Relaxed structures from a DFT study of one Pb atom on free-standing monolayer h-BN with a four-atom hole (one N and its three neighbours)

They can include metastable forms and reference structures, such as a clean host or a free molecule. Learned potentials proposed many of the starting structures, and made any amorphous part.

A slab (B33N35Pb), relaxed in r2SCAN+rVV10:
69
Lattice="14.9964 0 0 -7.4982 12.9873 0 0 0 14" pbc="T T F"
N 7.5 0.008 6.229
B 8.739 0.738 6.246
N -1.257 2.248 6.199
B 9.984 2.906 6.244
B 12.472 2.88 6.249
N 9.99 4.348 6.245
N 12.492 4.332 6.232
B 11.242 5.061 6.242
N -1.242 6.481 6.234
B 0.005 7.205 6.223
N 0.006 8.648 6.176
N 2.496 8.652 6.233
B -1.24 9.375 6.212
B 1.251 9.375 6.179
N -1.233 10.821 6.221
N 1.242 10.822 6.159
B 0.003 11.549 6.193
B 2.478 11.548 6.24
N 9.978 0.009 6.277
B 6.262 0.736 6.33
N 6.256 2.18 6.339
N 8.74 2.182 6.259
N 11.226 2.177 6.264
B 7.498 2.909 6.298
N 7.5 4.352 6.323
B -1.249 5.037 6.27
B 8.745 5.079 6.313
N -3.746 6.501 6.274
N 1.252 6.481 6.272
N 3.754 6.502 6.346
B -2.491 7.209 6.251
B 2.501 7.211 6.283
N -2.483 8.65 6.266
B 3.742 9.379 6.319
N 3.706 10.82 6.314
N 5.03 0.004 6.441
B 11.221 0.746 6.395
B 5.011 2.902 6.395
N 0.002 4.312 6.362
N 5.009 4.345 6.385
B 1.256 5.039 6.366
B 3.76 5.062 6.396
B 6.255 5.078 6.371
N 6.256 6.521 6.419
N 8.748 6.521 6.391
B 5.003 7.235 6.391
B 10.003 7.233 6.373
N 4.998 8.675 6.42
B -3.726 9.372 6.409
B -2.464 11.544 6.378
N 3.77 2.171 6.497
B 0.003 2.834 6.462
N 2.511 4.336 6.45
B 7.503 7.258 6.481
N -4.983 8.668 6.477
N -3.684 10.81 6.487
B 3.79 0.737 6.627
B 2.53 2.887 6.573
N 7.504 8.699 6.644
B 6.238 9.423 6.631
B 4.936 11.525 6.592
B 8.776 9.413 6.713
N 1.265 2.287 6.803
N 6.133 10.836 6.83
B -4.908 11.5 6.82
N 4.846 12.957 6.776
N -6.108 10.804 7.018
N -4.799 12.923 7.04
Pb 7.467 12.251 7.841

A slab (B33N35Pb), relaxed in r2SCAN+rVV10:
69
Lattice="14.9964 0 0 -7.4982 12.9873 0 0 0 14" pbc="T T F"
N -1.268 2.249 6.246
N 7.487 0.009 6.33
N 11.214 2.183 6.335
B 9.971 2.906 6.327
B 12.465 2.881 6.303
N 9.98 4.347 6.316
N 12.485 4.334 6.275
B -1.253 5.039 6.311
B 11.236 5.056 6.291
N -3.749 6.496 6.309
N -1.244 6.483 6.278
B -2.492 7.206 6.283
B 0.005 7.208 6.289
N -2.483 8.646 6.286
N 0.007 8.652 6.253
N 2.499 8.662 6.339
B -1.238 9.376 6.259
B 1.252 9.381 6.282
N -1.235 10.822 6.274
N 1.242 10.827 6.28
B 0.001 11.551 6.289
N 4.998 0.003 6.438
N 9.969 0.014 6.385
B 6.24 0.732 6.392
B 8.726 0.739 6.355
N 6.237 2.176 6.423
N 8.726 2.182 6.358
B 7.482 2.906 6.392
N -0.007 4.317 6.405
N 7.488 4.349 6.411
B 1.249 5.041 6.433
B 8.735 5.073 6.383
N 1.25 6.487 6.35
N 3.752 6.509 6.438
N 8.744 6.516 6.441
B 2.5 7.218 6.376
B 10.002 7.22 6.409
B -3.722 9.37 6.4
B 3.748 9.392 6.403
N -3.693 10.802 6.425
N 3.715 10.834 6.397
B -2.476 11.542 6.365
B 2.48 11.555 6.351
B 11.214 0.754 6.459
B -0.005 2.838 6.522
B 4.989 2.896 6.487
N 2.502 4.338 6.533
N 4.997 4.343 6.485
B 3.749 5.064 6.486
B 6.242 5.075 6.457
N 6.25 6.521 6.483
B 5.001 7.244 6.465
B 7.498 7.253 6.515
N -4.98 8.658 6.497
N 5.006 8.688 6.477
B 3.738 0.714 6.598
N 3.748 2.162 6.579
N 7.509 8.698 6.635
B 6.254 9.448 6.608
B 4.971 11.546 6.572
B 2.503 2.884 6.663
B 8.78 9.388 6.71
N 6.191 10.872 6.72
B -4.906 11.513 6.734
N 4.864 12.974 6.769
N 1.241 2.284 6.876
N -4.952 12.94 6.851
N -6.097 10.791 7.009
Pb 7.518 12.388 7.754
